Relaxed structures from a DFT study of TiF4 adsorbed on bare CoSi2(111), ending in a Si-Co-Si trilayer

They can include metastable forms and reference structures, such as a clean host or a free molecule. Learned potentials proposed many of the starting structures, and made any amorphous part.

A slab (Co27F4Si54Ti), relaxed in r2SCAN+rVV10 with the first 27 atoms held:
86
Lattice="11.2586 0 0 -5.6293 9.7502 0 0 0 25" pbc="T T F"
Si 0 0 5
Si 3.753 0 5
Si 7.506 0 5
Si -1.876 3.25 5
Si 1.876 3.25 5
Si 5.629 3.25 5
Si -3.753 6.5 5
Si 0 6.5 5
Si 3.753 6.5 5
Co 0 2.167 5.766
Co 3.753 2.167 5.766
Co 7.506 2.167 5.766
Co -1.876 5.417 5.766
Co 1.876 5.417 5.766
Co 5.629 5.417 5.766
Co -3.753 8.667 5.766
Co 0 8.667 5.766
Co 3.753 8.667 5.766
Si 1.876 1.083 6.532
Si 5.629 1.083 6.532
Si 9.382 1.083 6.532
Si 0 4.333 6.532
Si 3.753 4.333 6.532
Si 7.506 4.333 6.532
Si -1.876 7.583 6.532
Si 1.876 7.583 6.532
Si 5.629 7.583 6.532
Si -0.005 2.156 8.037
Si 3.754 2.171 8.044
Si 7.519 2.159 8.04
Si 1.888 5.41 8.04
Si 5.627 5.413 8.044
Si -3.765 8.673 8.042
Si 3.759 8.675 8.037
Si -1.872 5.397 8.052
Si 0.019 8.672 8.051
Co 1.87 1.083 8.835
Co 9.386 1.081 8.841
Co 0.008 4.315 8.836
Co -1.876 7.583 8.834
Co 1.896 7.585 8.836
Co 5.626 7.588 8.835
Co 5.643 1.087 8.853
Co 3.761 4.328 8.859
Co 7.509 4.319 8.852
Si 3.757 0.004 9.539
Si 0.007 6.495 9.53
Si 7.503 6.494 9.54
Si 11.255 0.002 9.631
Si -1.868 3.244 9.619
Si 1.884 3.242 9.617
Si 5.634 3.247 9.642
Si 3.764 6.497 9.617
Si 1.886 9.745 9.619
Si 1.861 1.081 11.121
Si 9.384 1.082 11.132
Si 0.027 4.3 11.138
Si 3.771 4.322 11.148
Si 1.919 7.576 11.138
Si 5.623 7.598 11.121
Si 5.648 1.095 11.157
Si 7.505 4.311 11.156
Si -1.832 7.558 11.162
Co -3.742 6.5 11.804
Co 0.048 6.472 11.822
Co -1.872 9.741 11.803
Co 11.252 0.003 11.934
Co 1.889 3.227 11.908
Co -1.867 3.267 11.912
Co 3.779 6.5 11.908
Co 1.867 9.733 11.912
Co 5.64 3.244 11.957
Si 3.751 2.141 12.537
Si 5.65 5.431 12.537
Si -3.757 8.669 12.488
Si -0.006 2.165 12.578
Si 7.534 2.15 12.582
Si -1.863 5.449 12.557
Si 1.912 5.396 12.558
Si -0.021 8.639 12.558
Si 3.752 8.673 12.578
F -1.724 5.858 14.22
F -0.31 8.312 14.22
Ti 0.367 6.287 14.451
F 0.298 4.742 15.291
F 1.669 7.122 15.291

A slab (Co27F4Si54Ti), relaxed in r2SCAN+rVV10 with the first 27 atoms held:
86
Lattice="11.2586 0 0 -5.6293 9.7502 0 0 0 25" pbc="T T F"
Si 0 0 5
Si 3.753 0 5
Si 7.506 0 5
Si -1.876 3.25 5
Si 1.876 3.25 5
Si 5.629 3.25 5
Si -3.753 6.5 5
Si 0 6.5 5
Si 3.753 6.5 5
Co 0 2.167 5.766
Co 3.753 2.167 5.766
Co 7.506 2.167 5.766
Co -1.876 5.417 5.766
Co 1.876 5.417 5.766
Co 5.629 5.417 5.766
Co -3.753 8.667 5.766
Co 0 8.667 5.766
Co 3.753 8.667 5.766
Si 1.876 1.083 6.532
Si 5.629 1.083 6.532
Si 9.382 1.083 6.532
Si 0 4.333 6.532
Si 3.753 4.333 6.532
Si 7.506 4.333 6.532
Si -1.876 7.583 6.532
Si 1.876 7.583 6.532
Si 5.629 7.583 6.532
Si 0.012 2.159 8.041
Si 3.746 2.158 8.037
Si 7.506 2.171 8.044
Si -1.88 5.414 8.044
Si 5.64 5.41 8.04
Si -3.749 8.676 8.038
Si -0.012 8.674 8.043
Si 1.88 5.398 8.052
Si 3.771 8.673 8.051
Co 1.878 1.082 8.841
Co 5.621 1.084 8.834
Co 3.759 4.317 8.836
Co -1.881 7.59 8.834
Co 1.877 7.583 8.834
Co 5.646 7.586 8.836
Co 9.394 1.088 8.852
Co 0.002 4.32 8.852
Co 7.513 4.329 8.857
Si 7.508 0.005 9.539
Si -0.004 6.495 9.539
Si 3.759 6.496 9.534
Si 3.747 0.003 9.63
Si -1.873 3.248 9.642
Si 1.883 3.245 9.62
Si 5.635 3.243 9.615
Si -3.744 6.498 9.615
Si -5.621 9.746 9.62
Si 1.876 1.084 11.132
Si 5.611 1.083 11.12
Si 3.777 4.303 11.137
Si 7.523 4.323 11.146
Si -1.885 7.599 11.12
Si 5.668 7.577 11.137
Si 9.399 1.096 11.156
Si -0.003 4.312 11.156
Si 1.919 7.558 11.163
Co 0.008 6.502 11.803
Co 3.799 6.474 11.828
Co 1.879 9.742 11.802
Co 3.744 0.005 11.934
Co 5.64 3.229 11.905
Co 1.884 3.268 11.914
Co -3.729 6.502 11.905
Co 5.617 9.734 11.913
Co -1.868 3.245 11.956
Si 7.502 2.143 12.535
Si -1.858 5.432 12.535
Si -0.006 8.67 12.487
Si 0.026 2.152 12.582
Si 3.745 2.166 12.577
Si 5.664 5.397 12.554
Si 1.887 5.451 12.56
Si 3.728 8.641 12.56
Si -3.757 8.673 12.576
F 2.019 5.864 14.223
F 3.437 8.32 14.223
Ti 4.109 6.295 14.443
F 4.046 4.745 15.277
F 5.419 7.123 15.277

A slab (Co27F4Si54Ti), relaxed in r2SCAN+rVV10 with the first 27 atoms held:
86
Lattice="11.2586 0 0 -5.6293 9.7502 0 0 0 25" pbc="T T F"
Si 0 0 5
Si 3.753 0 5
Si 7.506 0 5
Si -1.876 3.25 5
Si 1.876 3.25 5
Si 5.629 3.25 5
Si -3.753 6.5 5
Si 0 6.5 5
Si 3.753 6.5 5
Co 0 2.167 5.766
Co 3.753 2.167 5.766
Co 7.506 2.167 5.766
Co -1.876 5.417 5.766
Co 1.876 5.417 5.766
Co 5.629 5.417 5.766
Co -3.753 8.667 5.766
Co 0 8.667 5.766
Co 3.753 8.667 5.766
Si 1.876 1.083 6.532
Si 5.629 1.083 6.532
Si 9.382 1.083 6.532
Si 0 4.333 6.532
Si 3.753 4.333 6.532
Si 7.506 4.333 6.532
Si -1.876 7.583 6.532
Si 1.876 7.583 6.532
Si 5.629 7.583 6.532
Si 0.016 2.172 8.047
Si 3.763 2.168 8.038
Si 7.507 2.152 8.041
Si -1.858 5.423 8.046
Si 1.889 5.421 8.035
Si 5.62 5.419 8.04
Si -3.737 8.671 8.046
Si 0.013 8.67 8.036
Si 3.735 8.653 8.04
Co 1.891 1.086 8.844
Co 5.636 1.081 8.842
Co 9.388 1.069 8.832
Co 3.758 4.333 8.841
Co 7.509 4.331 8.836
Co 1.866 7.573 8.848
Co 5.624 7.589 8.83
Co 0.015 4.348 8.865
Co -1.851 7.582 8.865
Si -1.871 3.245 9.53
Si -3.751 6.502 9.528
Si 0.012 0.002 9.616
Si 3.766 0.004 9.635
Si 5.629 3.244 9.622
Si 1.891 3.25 9.635
Si 3.75 6.5 9.631
Si 1.879 9.74 9.633
Si 0.01 6.5 9.695
Si 9.397 1.048 11.123
Si 1.899 1.087 11.135
Si 5.646 1.091 11.129
Si 3.776 4.328 11.129
Si 7.51 4.325 11.149
Si 1.883 7.578 11.141
Si 5.616 7.598 11.121
Si 0.041 4.361 11.173
Si -1.824 7.591 11.174
Co -1.853 3.238 11.784
Co -3.743 6.514 11.783
Co 3.777 0.009 11.933
Co 1.903 3.255 11.931
Co 5.65 3.253 11.924
Co 3.76 6.505 11.927
Co -5.618 9.748 11.915
Co 1.891 9.742 11.928
Co 0.025 6.507 12.095
Si 0.016 2.164 12.528
Si 7.529 2.158 12.534
Si 5.638 5.433 12.533
Si -3.742 8.674 12.529
Si 3.769 2.171 12.601
Si -1.896 5.399 12.551
Si 1.921 5.406 12.593
Si 0.019 8.703 12.594
Si 3.765 8.668 12.6
F -2.014 5.331 14.199
Ti -0.045 6.468 14.694
F 1.423 7.316 15.161
F 0.263 4.872 15.375
F -1.274 7.532 15.375

A slab (Co27F4Si54Ti), relaxed in rev-vdW-DF2 with the first 27 atoms held:
86
Lattice="11.3464 0 0 -5.6732 9.8263 0 0 0 25.195" pbc="T T F"
Si 0 0 5.039
Si 3.782 0 5.039
Si 7.564 0 5.039
Si -1.891 3.275 5.039
Si 1.891 3.275 5.039
Si 5.673 3.275 5.039
Si -3.782 6.551 5.039
Si 0 6.551 5.039
Si 3.782 6.551 5.039
Co 0 2.184 5.811
Co 3.782 2.184 5.811
Co 7.565 2.184 5.811
Co -1.891 5.459 5.811
Co 1.891 5.459 5.811
Co 5.673 5.459 5.811
Co -3.782 8.735 5.811
Co 0 8.735 5.811
Co 3.782 8.735 5.811
Si 1.891 1.091 6.583
Si 5.673 1.091 6.583
Si 9.455 1.091 6.583
Si 0 4.367 6.583
Si 3.782 4.367 6.583
Si 7.564 4.367 6.583
Si -1.891 7.642 6.583
Si 1.891 7.642 6.583
Si 5.673 7.642 6.583
Si 0.009 2.184 8.112
Si 3.792 2.153 8.103
Si 7.566 2.172 8.112
Si -1.877 5.468 8.103
Si 1.874 5.478 8.103
Si 5.667 5.451 8.105
Si -3.764 8.734 8.103
Si -0.009 8.725 8.092
Si 3.777 8.735 8.111
Co 1.909 1.084 8.916
Co 5.689 1.064 8.925
Co 9.454 1.085 8.924
Co 3.76 4.349 8.885
Co 0.008 4.378 8.916
Co 7.569 4.368 8.906
Co -1.885 7.64 8.924
Co 5.68 7.638 8.907
Co 1.879 7.663 8.925
Si 5.671 3.264 9.608
Si 3.775 6.547 9.611
Si -1.887 3.277 9.668
Si 1.88 3.262 9.715
Si -3.767 6.554 9.709
Si 0 6.554 9.742
Si -5.664 9.821 9.67
Si -1.883 9.814 9.742
Si 7.577 0.001 9.768
Si 5.699 1.049 11.249
Si 1.908 1.071 11.229
Si 9.47 1.09 11.246
Si 3.741 4.333 11.194
Si 0.002 4.377 11.228
Si 7.567 4.391 11.223
Si -1.886 7.634 11.235
Si 5.705 7.617 11.223
Si 1.878 7.67 11.248
Co 5.65 3.266 11.878
Co 3.771 6.521 11.881
Co 1.877 3.257 12.034
Co 9.436 3.277 11.964
Co -3.772 6.547 12.036
Co 5.67 9.795 11.967
Co 0.009 6.564 12.064
Co -1.868 9.813 12.064
Co 7.618 0.022 12.198
Si 5.654 5.441 12.619
Si -0.015 2.169 12.669
Si 3.775 2.182 12.683
Si 7.509 2.26 12.678
Si 1.891 5.445 12.684
Si -1.879 5.452 12.727
Si 3.825 8.636 12.681
Si -3.779 8.738 12.729
Si 0.012 8.735 12.764
F 7.275 2.167 14.443
F 3.624 8.479 14.449
Ti 8.047 0.271 14.604
F 9.516 1.119 15.165
F 1.146 9.396 15.671

A slab (Co27F4Si54Ti), relaxed in vdW-DF2 with the first 27 atoms held:
86
Lattice="11.6053 0 0 -5.8027 10.0505 0 0 0 25.77" pbc="T T F"
Si 0 0 5.154
Si 3.869 0 5.154
Si 7.737 0 5.154
Si -1.934 3.35 5.154
Si 1.934 3.35 5.154
Si 5.802 3.35 5.154
Si -3.869 6.7 5.154
Si 0 6.7 5.154
Si 3.869 6.7 5.154
Co 0 2.234 5.944
Co 3.869 2.234 5.944
Co 7.737 2.234 5.944
Co -1.934 5.584 5.944
Co 1.934 5.584 5.944
Co 5.802 5.584 5.944
Co -3.869 8.934 5.944
Co 0 8.934 5.944
Co 3.869 8.934 5.944
Si 1.934 1.116 6.733
Si 5.802 1.116 6.733
Si 9.671 1.116 6.733
Si 0 4.466 6.733
Si 3.869 4.466 6.733
Si 7.737 4.466 6.733
Si -1.934 7.817 6.733
Si 1.934 7.817 6.733
Si 5.802 7.817 6.733
Si 0.014 2.234 8.294
Si 3.889 2.196 8.286
Si 7.742 2.224 8.294
Si -1.917 5.588 8.284
Si 1.918 5.611 8.285
Si 5.79 5.57 8.29
Si -3.85 8.933 8.285
Si -0.011 8.921 8.267
Si 3.869 8.931 8.293
Co 1.956 1.109 9.126
Co 5.829 1.081 9.137
Co 9.674 1.11 9.122
Co 3.84 4.444 9.09
Co 0.012 4.476 9.126
Co 7.741 4.467 9.114
Co -1.929 7.811 9.128
Co 1.923 7.846 9.135
Co 5.81 7.809 9.114
Si 5.798 3.338 9.832
Si 3.86 6.693 9.837
Si -1.93 3.352 9.901
Si -3.851 6.703 9.94
Si -5.792 10.043 9.903
Si 7.761 0.004 10.026
Si 1.925 3.336 9.958
Si 0.002 6.703 9.976
Si -1.923 10.036 9.976
Si 1.958 1.089 11.501
Si 5.847 1.064 11.524
Si 9.707 1.121 11.493
Si 3.832 4.429 11.467
Si 0.005 4.477 11.501
Si 7.74 4.501 11.493
Si -1.928 7.803 11.495
Si 5.848 7.777 11.493
Si 1.927 7.856 11.521
Co 5.785 3.333 12.152
Co 9.647 3.35 12.247
Co 3.859 6.671 12.159
Co 5.801 10.007 12.249
Co 1.922 3.328 12.321
Co -3.847 6.698 12.314
Co 0.015 6.721 12.342
Co -1.897 10.03 12.342
Co 7.822 0.034 12.525
Si 5.79 5.566 12.943
Si -0.015 2.217 12.993
Si 3.856 2.228 13.004
Si 7.678 2.316 12.998
Si 1.932 5.561 13.006
Si 3.919 8.823 13.004
Si -1.912 5.575 13.053
Si -3.86 8.942 13.054
Si 0.032 8.941 13.078
F 7.441 2.202 14.8
F 3.701 8.679 14.81
Ti 8.256 0.289 14.978
F 9.761 1.164 15.507
F 1.189 9.609 16.038
